Relaxed structures: amorphous SiO2/HfO2 with an oxide layer of 75% P and 25% B

Each slab has the added oxide between SiO2 below and HfO2 above. Learned potentials melted, quenched and relaxed it. DFT then relaxed only its middle, for up to 12 steps.

A slab (B2Hf24O114P6Si24), relaxed in r2SCAN:
170
Lattice="10.5 0 0 0 10.5 0 0 0 30" pbc="T T F"
O 7.008 1.477 5.29
O 7.602 4.289 5.323
O 7.91 9.407 5.375
O 3.692 1.853 5.49
O 8.846 6.849 5.548
O 3.615 4.779 5.591
O 2.352 7.379 5.666
O 5.194 10.15 5.694
O 0.074 8.82 5.898
Si 6.789 10.482 5.934
O 2.514 9.981 5.992
Si 7.038 2.917 6.06
Si 9.007 8.393 6.101
Si 3.836 0.393 6.244
Si 3.943 3.288 6.245
Si 7.943 5.652 6.195
Si 2.973 6.073 6.413
Si 1.629 8.667 6.386
O 6.534 6.389 6.508
O 5.534 3.272 6.6
O 8.116 2.613 7.226
O 1.665 5.462 7.164
O 4.109 6.675 7.419
O 2.869 3.189 7.474
O 8.678 5.124 7.559
O 6.96 10.434 7.555
O 8.649 8.45 7.699
O 3.984 0.674 7.849
O 0.127 3.354 7.778
Si 5.672 6.67 7.839
Si 1.584 4.051 7.942
O 1.655 8.47 8.013
Si 9.042 3.619 8.074
O 6.181 8.06 8.534
Si 7.398 9.168 8.475
O 5.913 5.393 8.807
Si 3.586 0.706 9.417
O 1.838 4.34 9.496
O 2.107 0.042 9.557
O 8.653 3.281 9.602
Si 1.645 8.958 9.565
O 7.902 9.732 9.896
O 3.59 2.191 10.162
O 0.181 8.633 10.204
O 4.767 10.421 10.226
Si 5.894 5.109 10.379
O 10.081 5.387 10.385
O 2.711 8.269 10.582
O 5.801 3.523 10.786
Si 0.863 4.446 10.752
O 4.49 5.72 10.928
O 7.242 5.824 10.906
Si 9.127 2.872 11.11
O 0.265 2.98 11.163
O 8.539 1.416 11.429
Si 4.526 2.713 11.384
Si 8.777 5.608 11.389
Si 8.123 10.333 11.393
Si 10.241 8.26 11.755
Si 5.112 10.348 11.827
O 1.814 5.114 11.867
O 9.206 7.017 12.027
O 8.665 4.114 12.098
Si 3.361 5.535 12.067
O 6.689 10.147 12.117
Si 2.728 8.409 12.246
O 9.305 9.545 12.173
O 4.843 1.441 12.338
O 3.857 3.837 12.513
O 4.262 9.175 12.497
O 1.092 7.94 12.561
O 2.074 10.072 12.711
O 3.329 6.929 12.845
P 1.944 0.122 14.116
O 2.542 1.522 14.141
O 0.432 0.294 14.515
Hf 3.522 3.204 14.557
O 4.074 5.201 14.79
O 8.317 6.766 14.839
O 2.649 9.755 15.148
B 10.081 9.893 15.146
O 1.749 3.823 15.263
O 5.879 6.863 15.39
O 10.451 8.623 15.401
O 8.834 10.383 15.529
O 7.002 4.642 15.621
O 4.931 2.667 15.748
P 7.273 6.136 15.723
P 4.506 6.185 15.863
O 0.028 5.518 16.029
O 3.546 7.315 16.057
P 0.925 4.343 16.44
Hf 9.608 7.248 16.559
B 8.181 9.873 16.612
O 6.806 10.074 16.75
O 0.059 3.196 17.004
Hf 2.876 9.026 17.045
Hf 5.942 3.658 17.145
O 4.889 5.413 17.139
O 7.736 6.493 17.153
O 1.873 4.851 17.518
O 8.835 9.075 17.509
O 1.292 10.001 17.659
O 4.489 10.094 17.678
P 5.978 10.019 18.1
O 7.592 3.658 18.375
O 0.044 7.429 18.377
O 4.499 3.108 18.488
O 2.686 7.705 18.57
O 9.3 0.883 18.803
O 6.19 8.69 18.826
O 6.436 0.739 18.888
Hf 10.074 2.764 18.927
Hf 10.375 9.569 18.983
Hf 1.238 5.91 19.199
O 10.031 4.771 19.497
O 1.25 2.188 19.714
P 4.299 3.883 19.807
O 3.173 4.874 19.771
Hf 7.788 4.608 20.148
O 5.706 4.432 20.185
O 1.501 9.863 20.275
O 7.721 6.551 20.443
Hf 7.923 0.766 20.477
Hf 2.885 8.205 20.498
Hf 2.611 1.028 20.593
O 8.766 2.79 20.727
O 1.449 6.878 20.839
Hf 6.415 8.027 20.791
O 3.971 2.738 20.859
O 4.58 7.112 20.865
O 9.359 9.929 20.859
O 3.944 10.017 20.935
O 6.692 9.925 21.156
O 2.798 1.229 22.6
O 8.048 1.212 22.6
O 2.799 4.723 22.594
O 8.048 4.713 22.594
O 2.798 8.232 22.597
O 8.048 8.216 22.598
O 0.077 1.223 22.796
O 5.328 1.22 22.793
O 0.077 4.72 22.796
O 5.327 4.72 22.79
O 0.075 8.225 22.797
O 5.327 8.223 22.792
Hf 4.212 2.971 23.079
Hf 9.463 2.97 23.081
Hf 4.215 6.472 23.075
Hf 9.465 6.469 23.081
Hf 4.211 9.973 23.082
Hf 9.461 9.972 23.084
Hf 1.548 1.225 24.187
Hf 6.797 1.215 24.184
Hf 1.553 4.723 24.182
Hf 6.8 4.715 24.18
Hf 1.55 8.226 24.184
Hf 6.798 8.216 24.183
O 2.849 6.475 24.548
O 0.402 2.975 24.612
O 2.846 2.978 24.555
O 5.651 2.969 24.607
O 8.092 2.964 24.552
O 0.408 6.475 24.607
O 5.655 6.469 24.604
O 8.097 6.46 24.553
O 0.401 9.977 24.613
O 2.844 9.977 24.557
O 5.65 9.968 24.61
O 8.092 9.961 24.558

A slab (B2Hf24O114P6Si24), relaxed in r2SCAN:
170
Lattice="10.5 0 0 0 10.5 0 0 0 30" pbc="T T F"
O 0.666 5.363 5.246
O 9.705 2.914 5.328
O 2.442 7.147 5.615
O 4.953 0.424 5.686
O 10.183 0.298 5.755
O 7.594 1.298 5.766
O 0.193 8.203 5.852
O 2.316 9.972 5.852
Si 9.18 1.547 6.104
Si 10.303 4.247 6.061
O 4.221 5.457 6.094
Si 0.956 6.766 6.069
O 5.508 2.968 6.221
O 4.506 8.368 6.314
Si 0.749 9.684 6.318
Si 6.073 1.426 6.368
O 6.653 5.391 6.359
Si 3.874 9.891 6.389
O 9.153 5.271 6.52
Si 3.725 6.947 6.551
Si 5.353 4.503 6.739
O 0.578 3.699 7.382
Si 7.882 5.614 7.365
O 9.308 1.839 7.703
O 0.909 6.389 7.668
O 6.154 0.969 7.934
O 7.91 7.113 8.015
O 0.769 9.697 7.951
O 3.804 10.355 7.953
O 3.369 6.848 8.148
O 5.13 4.514 8.36
Si 10.492 2.656 8.478
O 7.689 4.542 8.586
Si 4.909 0.551 8.903
O 1.204 1.643 8.856
Si 2.011 6.292 8.854
O 2.393 4.616 8.96
Si 1.065 0.039 9.274
O 4.022 2.119 9.324
Si 7.605 7.116 9.665
Si 3.14 3.42 9.787
Si 5.654 4.954 9.799
O 6.071 6.51 9.811
O 10.011 3.444 9.892
O 2.323 10.015 10.143
O 10.237 10.387 10.158
Si 8.209 4.434 10.316
O 1.549 6.73 10.293
O 5.387 10.47 10.28
O 8.604 6.019 10.378
O 7.717 8.514 10.427
O 6.642 3.979 10.59
O 4.213 4.563 10.648
O 2.036 3.042 10.936
Si 0.486 3.111 11.37
Si 10.188 0.18 11.766
Si 2.463 9.669 11.758
Si 5.279 0.105 11.921
O 10.374 1.768 11.912
O 8.577 3.884 11.851
Si 1.827 6.838 11.914
O 2.791 8.114 12.016
Si 7.75 8.963 12.033
O 8.714 10.258 12.175
P 4.177 4.971 12.333
O 3.732 10.465 12.308
O 5.71 1.606 12.393
O 2.721 5.51 12.406
O 1.052 10.08 12.392
O 5.278 5.882 12.549
O 6.265 9.465 12.45
O 0.307 4.188 12.566
O 0.427 6.989 12.597
O 4.201 3.517 12.837
O 8.287 7.747 12.888
P 9.31 4.249 13.191
P 5.237 2.487 13.629
O 9.05 5.659 13.613
Si 9.675 7.267 13.683
O 10.062 8.918 14.115
O 6.384 3.206 14.207
O 9.034 3.271 14.258
O 4.329 1.671 14.488
O 3.807 4.154 15.328
O 10.28 6.991 15.258
P 0.286 8.501 15.446
O 1.794 8.673 15.44
O 7.896 1.123 15.859
Hf 7.676 3.204 16.126
B 3.251 4.985 16.1
O 1.667 2.905 16.406
Hf 3.771 2.225 16.502
O 6.504 4.657 16.621
O 6.154 9.833 16.605
O 10.318 9.211 16.69
O 5.865 1.847 16.801
O 9.688 3.637 16.808
O 3.079 0.543 16.948
P 6.904 0.635 16.93
O 2.707 5.675 16.978
P 0.538 3.097 17.395
Hf 1.808 9.573 17.5
B 5.941 8.88 17.712
O 7.053 8.238 18.117
O 4.114 3.297 18.228
O 4.686 8.757 18.162
O 7.543 0.584 18.279
O 0.283 1.876 18.252
O 7.682 3.245 18.315
O 2.168 7.9 18.32
O 0.825 4.287 18.368
Hf 5.963 4.6 18.603
Hf 9.203 4.738 18.921
Hf 2.672 5.024 19.104
O 4.537 5.935 19.114
O 0.615 9.842 19.093
O 9.887 6.562 19.197
O 7.434 5.743 19.354
O 2.569 1.03 19.817
Hf 7.713 7.701 19.924
Hf 4.008 7.83 19.886
Hf 7.51 1.884 20.007
Hf 0.725 7.904 19.972
O 5.763 0.961 20.143
Hf 4.147 2.082 20.107
Hf 0.562 1.042 20.18
O 2.205 6.405 20.304
O 5.918 3.541 20.352
O 9.158 0.939 20.462
O 2.682 3.651 20.481
O 9.301 3.689 20.467
O 5.899 8.404 20.511
O 9.346 8.681 20.538
O 2.501 8.936 20.598
O 0.644 2.339 22.135
O 4.146 2.337 22.13
O 7.645 2.341 22.13
O 0.652 7.59 22.117
O 4.146 7.588 22.128
O 7.646 7.59 22.121
O 0.652 4.864 22.319
O 4.149 4.864 22.32
O 7.649 4.868 22.318
O 0.65 10.119 22.314
O 4.151 10.116 22.327
O 7.648 10.118 22.321
Hf 2.4 3.749 22.614
Hf 5.899 3.751 22.609
Hf 9.398 3.753 22.615
Hf 2.398 9.002 22.606
Hf 5.9 9.002 22.611
Hf 9.399 9.005 22.6
Hf 0.648 1.084 23.715
Hf 4.15 1.087 23.716
Hf 7.649 1.089 23.714
Hf 0.652 6.341 23.703
Hf 4.151 6.335 23.711
Hf 7.65 6.34 23.706
O 2.399 2.381 24.09
O 5.897 2.382 24.085
O 9.392 2.385 24.092
O 2.401 5.191 24.136
O 5.9 5.189 24.134
O 9.401 5.196 24.133
O 2.394 7.633 24.081
O 5.902 7.63 24.083
O 9.4 7.636 24.071
O 2.395 10.439 24.134
O 5.902 10.439 24.142
O 9.401 10.441 24.131

A slab (B2Hf24O114P6Si24), relaxed in r2SCAN:
170
Lattice="10.5 0 0 0 10.5 0 0 0 30" pbc="T T F"
O 9.567 7.525 5.2
O 6.724 8.22 5.178
O 1.742 6.793 5.656
O 4.538 7.1 5.699
Si 8.147 7.855 5.968
Si 5.357 8.448 6.117
Si 0.199 6.823 6.178
O 7.968 3.675 6.348
O 10.166 5.298 6.428
Si 3.17 6.574 6.428
O 4.016 9.436 6.459
O 6.979 1.038 6.641
O 5.403 3.307 6.628
O 3.407 5.007 6.679
O 8.493 9.266 6.75
O 7.877 6.436 6.812
Si 6.842 2.643 6.976
Si 8.683 5.002 7.034
O 6.141 8.973 7.474
Si 7.304 10.127 7.461
Si 4.506 4.257 7.595
O 0.11 7.643 7.58
O 3.148 7.397 7.832
Si 3.329 9.028 7.907
O 1.824 9.548 8.157
O 5.345 5.358 8.508
O 6.963 2.756 8.586
O 3.683 3.305 8.606
O 8.854 4.557 8.607
Si 0.592 8.653 8.744
O 7.638 0.006 8.988
O 9.391 1.949 9.234
O 4.172 9.455 9.223
O 10.077 9.801 9.227
Si 8.35 3.202 9.315
Si 9.025 0.41 9.695
O 1.459 3.563 10.044
Si 3.125 3.528 10.105
Si 5.081 5.809 10.096
O 0.723 7.751 10.103
O 4.273 7.19 10.261
Si 4.674 8.716 10.583
O 4.077 4.696 10.709
O 8.082 3.55 10.829
O 6.506 6.042 10.903
O 6.248 8.634 11.096
O 8.724 7.583 11.155
O 8.814 0.306 11.292
O 3.015 2.433 11.348
Si 1.366 2.686 11.468
Si 10.331 7.772 11.472
Si 7.172 7.375 11.587
O 3.853 9.601 11.664
O 0.632 1.286 11.784
O 0.099 9.173 12.248
Si 10.033 0.204 12.377
Si 8.002 3.591 12.41
O 0.332 6.517 12.394
O 0.797 3.818 12.488
O 6.439 3.388 12.798
O 8.834 4.922 12.888
O 5.494 0.703 13.003
Si 10.453 5.083 13.012
O 4.591 7.102 13.015
Si 4.07 10.416 13.018
O 8.823 2.405 13.075
O 7.335 7.244 13.274
O 2.94 0.952 13.512
Si 5.891 2.143 13.704
O 9.567 0.339 13.937
O 3.863 9.266 14.198
B 3.239 2.022 14.311
O 4.462 2.667 14.278
P 4.388 7.813 14.276
Si 8.76 1.644 14.573
O 0.351 5.066 14.635
O 7.101 1.798 14.732
P 7.066 7.229 14.795
O 5.795 8.145 15.004
O 2.32 2.418 15.221
O 9.917 2.77 15.244
O 3.501 7.088 15.3
O 6.762 5.916 15.498
O 8.195 7.82 15.651
P 10.257 4.164 15.752
O 8.685 0.949 16.244
O 8.996 4.824 16.248
O 3.393 4.908 16.271
B 3.591 6.223 16.428
O 4.599 1.694 16.676
Hf 2.997 3.102 16.91
O 0.802 4.079 16.901
Hf 8.09 6.366 17.234
O 3.887 9.884 17.187
O 6.364 10.221 17.223
P 5.01 0.408 17.376
O 0.142 0.189 17.599
P 9.38 1.021 17.553
O 3.783 6.843 17.608
O 9.46 2.43 18.204
O 8.758 8.127 18.523
O 1.887 2.425 18.601
O 4.343 3.811 18.572
O 6.691 6.372 18.579
O 1.368 7.659 18.633
Hf 3.341 8.514 18.585
O 9.355 5.455 18.7
O 8.549 0.342 18.754
O 5.073 0.842 18.88
Hf 0.264 3.917 19.034
Hf 0.117 9.205 19.129
Hf 7.076 9.338 19.131
O 5.277 8.564 19.234
O 2.003 10 19.25
O 2.172 4.824 19.515
P 3.56 4.128 19.805
Hf 1.923 1.191 20.329
Hf 5.608 6.785 20.323
O 7.137 2.657 20.42
Hf 8.742 6.544 20.377
O 3.419 7.485 20.41
Hf 8.779 1.613 20.489
O 0.054 2.634 20.545
Hf 1.558 6.728 20.46
Hf 5.409 1.666 20.587
O 0.016 0.091 20.74
O 3.462 2.835 20.67
O 10.417 7.883 20.71
O 7.263 7.984 20.677
O 7.043 0.131 20.801
O 4.227 5.12 20.759
O 0.071 5.282 20.858
O 3.672 0.344 21.008
O 7.143 5.434 20.965
O 1.871 1.241 22.55
O 5.383 1.242 22.547
O 8.877 1.248 22.547
O 1.88 6.49 22.542
O 5.375 6.493 22.544
O 8.875 6.495 22.541
O 1.877 3.961 22.738
O 5.376 3.963 22.734
O 8.876 3.968 22.742
O 1.875 9.213 22.739
O 5.376 9.215 22.744
O 8.875 9.218 22.738
Hf 0.128 5.08 23.025
Hf 3.626 5.079 23.025
Hf 7.125 5.082 23.024
Hf 0.125 10.333 23.031
Hf 3.625 10.327 23.03
Hf 7.126 10.333 23.032
Hf 1.875 2.494 24.133
Hf 5.377 2.496 24.129
Hf 8.876 2.495 24.133
Hf 1.875 7.741 24.128
Hf 5.375 7.742 24.131
Hf 8.875 7.745 24.126
O 0.123 1.2 24.508
O 3.628 1.199 24.499
O 7.13 1.201 24.507
O 0.128 6.449 24.496
O 3.626 6.446 24.5
O 7.125 6.45 24.499
O 0.127 3.643 24.556
O 3.627 3.641 24.555
O 7.123 3.644 24.554
O 0.124 8.89 24.555
O 3.622 8.889 24.558
O 7.126 8.891 24.557

A slab (B2Hf24O114P6Si24), relaxed in r2SCAN:
170
Lattice="10.5 0 0 0 10.5 0 0 0 30" pbc="T T F"
O 8.241 4.316 5.165
O 5.349 4.508 5.297
O 0.232 5.026 5.284
O 10.277 2.437 5.686
O 2.716 5.594 5.698
O 0.695 7.567 5.754
Si 9.689 3.949 5.87
O 0.072 10.287 5.933
Si 6.854 4.629 5.979
O 8.18 1.117 6.127
Si 1.188 6.043 6.101
O 2.595 9.152 6.113
Si 3.985 4.705 6.223
O 5.634 1.477 6.346
Si 0.996 9.025 6.421
Si 9.772 1.103 6.484
O 3.477 3.138 6.461
O 6.851 6.189 6.489
O 5.046 8.304 6.926
Si 7.044 1.832 7.041
O 6.988 3.467 7.131
Si 4.295 1.884 7.159
Si 3.743 9.258 7.262
Si 5.669 6.847 7.429
O 3.729 0.395 7.476
O 9.613 4.097 7.497
O 4.532 5.652 7.473
O 0.929 5.877 7.713
O 0.747 9.041 8.032
O 9.845 1.242 8.136
O 7.288 1.22 8.537
O 4.702 2.615 8.543
Si 10.188 5.199 8.536
O 3.22 8.6 8.655
O 8.946 6.193 8.82
O 6.398 7.083 8.854
Si 8.71 1.291 9.323
Si 1.738 8.856 9.307
O 2.614 3.997 9.479
Si 7.694 6.637 9.725
Si 3.972 3.184 9.819
O 0.149 4.57 9.945
O 8.639 2.606 10.29
O 1.181 7.691 10.268
O 1.852 10.16 10.293
O 8.947 0.081 10.387
O 3.605 1.884 10.708
Si 1.573 4.374 10.672
O 8.296 7.816 10.668
O 4.839 4.139 10.785
O 7.234 5.504 10.782
O 1.966 5.73 11.428
Si 8.112 2.694 11.839
O 1.621 3.174 11.788
Si 1.39 7.185 11.849
Si 1.731 10.113 11.906
Si 9.162 0.057 12.005
O 6.499 2.518 11.954
Si 2.904 2.21 12.132
Si 5.32 3.596 12.248
Si 8.709 7.819 12.224
Si 7.419 5.317 12.391
O 0.196 10.254 12.363
O 8.505 4.112 12.518
O 10.312 7.463 12.489
O 2.09 8.607 12.463
O 2.472 0.788 12.707
O 8.761 1.463 12.65
O 8.407 9.316 12.725
O 4.03 2.981 13.027
O 6.003 4.843 13.028
O 7.902 6.699 13.055
O 1.795 6.592 13.621
O 4.598 9.515 13.571
Hf 0.784 8.28 14.508
B 2.499 6.378 14.749
O 3.642 5.559 14.802
P 4.993 9.851 14.936
O 1.193 10.066 15.087
O 5.153 0.854 15.327
O 9.672 8.036 15.48
O 6.125 9.005 15.581
O 1.978 7.101 15.82
B 1.161 0.571 15.999
O 3.855 9.492 16.115
P 4.235 5.366 16.245
O 2.213 1.34 16.297
O 8.809 3.687 16.27
O 5.164 4.087 16.392
O 5.125 6.52 16.581
O 10.458 0.732 16.718
Hf 3.99 0.916 17.039
O 3.037 5.089 17.105
O 8.254 5.997 17.174
Hf 9.059 7.794 17.312
P 8.533 4.493 17.45
Hf 5.229 8.432 17.377
O 5.509 2.184 17.874
P 5.636 3.686 17.916
O 7.306 8.785 17.889
O 7.078 4.123 18.135
Hf 1.978 6.533 18.143
P 10.192 0.442 18.215
O 0.081 6.966 18.192
O 5.134 10.225 18.253
O 3.479 7.87 18.383
O 10.251 9.384 18.359
O 8.793 0.923 18.533
O 9.463 4.349 18.664
O 4.763 4.344 18.935
O 3.34 1.236 19.03
O 0.674 1.098 19.159
O 1.818 4.866 19.321
O 5.819 7.845 19.519
P 7.157 8.585 19.477
O 8.437 7.799 19.717
Hf 5.282 0.924 19.957
O 1.772 7.214 20.055
O 7.036 9.92 20.208
O 6.837 2.014 20.325
Hf 0.071 4.357 20.365
Hf 0.021 8.181 20.365
Hf 3.471 8.119 20.51
Hf 2.195 1.041 20.647
Hf 8.505 1.102 20.592
Hf 3.351 4.295 20.562
O 1.767 9.541 20.642
O 1.671 3.031 20.896
O 4.252 2.519 21.014
O 9.577 2.728 21.031
O 4.059 6.189 21.013
O 10.102 6.193 21.029
O 4.333 9.954 21.015
O 9.644 9.87 21.069
O 3.046 0.996 22.679
O 8.296 0.999 22.682
O 3.048 4.502 22.681
O 8.298 4.496 22.681
O 3.047 7.997 22.68
O 8.297 8 22.68
O 0.323 0.996 22.877
O 5.577 0.998 22.877
O 0.328 4.497 22.877
O 5.576 4.497 22.878
O 0.326 7.993 22.877
O 5.576 7.999 22.876
Hf 4.464 2.747 23.161
Hf 9.712 2.747 23.163
Hf 4.462 6.248 23.164
Hf 9.712 6.245 23.164
Hf 4.462 9.749 23.163
Hf 9.711 9.745 23.163
Hf 1.798 0.995 24.264
Hf 7.05 0.997 24.268
Hf 1.8 4.497 24.267
Hf 7.05 4.497 24.267
Hf 1.8 7.994 24.267
Hf 7.048 7.998 24.266
O 3.096 2.749 24.632
O 8.347 2.75 24.639
O 8.344 6.248 24.636
O 3.096 6.25 24.639
O 3.097 9.747 24.637
O 8.347 9.748 24.639
O 0.655 2.747 24.69
O 5.904 2.747 24.692
O 0.653 6.245 24.693
O 5.903 6.249 24.691
O 0.655 9.745 24.687
O 5.905 9.75 24.69

A slab (B2Hf24O114P6Si24), relaxed in r2SCAN:
170
Lattice="10.5 0 0 0 10.5 0 0 0 30" pbc="T T F"
O 6.974 1.133 5.233
O 4.211 0.313 5.414
O 9.504 0.503 5.423
O 8.792 3.213 5.423
O 1.548 0.157 5.458
Si 8.408 1.641 5.822
O 10.424 8.464 5.951
Si 5.689 0.572 6.084
Si 2.854 0.858 6.13
O 9.564 5.928 6.071
Si 0.152 10.073 6.117
O 3.076 2.492 6.205
Si 8.686 4.574 6.368
O 7.142 5.053 6.35
O 6.045 9.573 6.578
Si 9.586 7.378 6.848
O 8.088 7.968 6.948
O 4.683 4.481 6.967
O 5.433 1.809 7.121
Si 4.251 2.934 7.266
Si 5.97 5.375 7.414
O 8.391 1.663 7.457
O 5.741 6.997 7.493
Si 6.633 8.383 7.491
O 2.651 0.529 7.74
O 0.504 2.255 7.795
O 0.215 10.229 7.752
O 9.149 4.119 7.862
Si 9.465 2.589 8.259
Si 1.196 0.878 8.374
O 10.138 7.206 8.382
O 3.826 2.789 8.806
O 6.43 4.784 8.85
O 6.766 9.087 8.933
O 9.473 2.434 9.885
O 4.415 6.026 9.943
Si 10.489 6.929 9.935
O 1.137 1.016 9.988
O 1.583 6.538 9.988
Si 5.739 5.091 10.254
O 5.395 0.075 10.375
Si 3.788 3.122 10.387
O 9.516 5.746 10.525
Si 6.38 9.288 10.475
Si 2.933 5.954 10.668
O 5.247 3.668 10.819
O 2.765 4.335 10.787
Si 0.103 1.888 10.942
O 10.159 8.244 10.865
O 3.49 1.737 11.171
O 6.858 5.71 11.2
O 7.789 9.397 11.222
O 5.52 8.203 11.379
Si 4.385 0.475 11.566
Si 8.396 5.705 11.715
O 0.848 2.992 11.855
Si 8.956 8.543 11.949
O 9.898 0.917 12.002
O 3.224 6.948 11.96
O 3.51 9.681 12.04
Si 4.184 8.212 12.292
O 8.501 7.101 12.514
O 8.607 4.458 12.698
O 5.462 0.775 12.769
O 7.081 2.702 12.853
O 1.141 5.388 12.875
O 4.66 3.006 13.29
Si 1.109 3.744 13.29
O 9.271 9.358 13.292
Si 9.824 0.359 13.508
B 7.828 3.697 13.539
P 5.846 2.05 13.558
O 1.024 8.023 13.699
O 4.47 8.092 13.932
O 2.578 3.662 13.969
O 0.923 10.496 14.03
Si 1.286 6.439 14.075
B 3.894 3.658 14.289
O 0.1 3.276 14.41
O 9.046 1.169 14.595
P 1.079 9.168 14.789
O 7.747 3.841 14.87
O 2.734 6.575 14.866
O 6.051 1.741 14.976
O 0.134 5.969 15.057
P 3.619 7.817 15.219
O 4.523 4.168 15.336
O 2.59 9.069 15.284
O 0.119 9.005 15.905
Hf 9.371 2.627 15.97
Hf 6.093 3.434 16.465
P 10.081 5.967 16.518
O 8.924 6.944 16.488
O 4.364 7.687 16.474
O 7.452 10.038 16.545
O 9.667 4.549 16.822
O 10.396 1.208 17.122
O 7.729 2.342 17.066
O 5.049 1.931 17.248
Hf 8.781 8.885 17.227
O 0.761 6.433 17.372
Hf 6.692 0.692 18.057
O 2.131 1.658 18.069
O 6.043 4.451 18.156
P 0.664 1.637 18.409
O 7.422 7.785 18.375
O 5.383 9.786 18.508
O 2.879 3.998 18.697
O 10.141 8.519 18.729
O 2.745 8.9 18.671
O 10.414 2.923 18.819
Hf 3.988 2.405 18.91
Hf 4.681 8.024 18.933
O 8.366 10.39 18.99
Hf 1.362 7.415 19.062
O 6.142 2.151 19.52
O 3.208 6.556 19.473
O 0.543 0.598 19.605
P 7.533 7.075 19.731
O 8.333 5.76 19.761
O 6.069 6.683 20.015
Hf 6.427 4.03 20.083
O 0.755 5.842 20.158
O 3.576 1.145 20.313
Hf 9.948 4.264 20.345
Hf 9.687 9.698 20.274
Hf 2.667 4.832 20.394
Hf 2.792 9.943 20.435
O 4.491 3.752 20.718
O 8.167 8.119 20.724
O 8.197 3.358 20.837
O 1.054 8.678 20.811
O 4.333 8.7 20.782
O 1.145 3.429 20.953
O 2.795 4.559 22.501
O 6.307 4.557 22.504
O 9.803 4.559 22.504
O 2.799 9.807 22.496
O 6.307 9.807 22.498
O 9.802 9.808 22.497
O 2.798 2.03 22.696
O 6.303 2.03 22.693
O 9.8 2.031 22.698
O 2.801 7.279 22.696
O 6.299 7.278 22.692
O 9.799 7.278 22.697
Hf 1.049 3.146 22.987
Hf 4.55 3.144 22.98
Hf 8.052 3.148 22.985
Hf 1.049 8.393 22.978
Hf 4.551 8.394 22.981
Hf 8.05 8.396 22.979
Hf 2.799 0.555 24.083
Hf 6.302 0.559 24.083
Hf 9.8 0.555 24.084
Hf 2.799 5.808 24.088
Hf 6.3 5.81 24.087
Hf 9.799 5.808 24.09
O 1.049 1.701 24.513
O 4.551 1.703 24.505
O 8.049 1.705 24.512
O 1.052 4.512 24.463
O 4.547 4.513 24.451
O 8.055 4.513 24.462
O 1.048 6.955 24.511
O 4.551 6.955 24.514
O 8.046 6.957 24.51
O 1.052 9.759 24.453
O 4.551 9.762 24.451
O 8.053 9.762 24.454
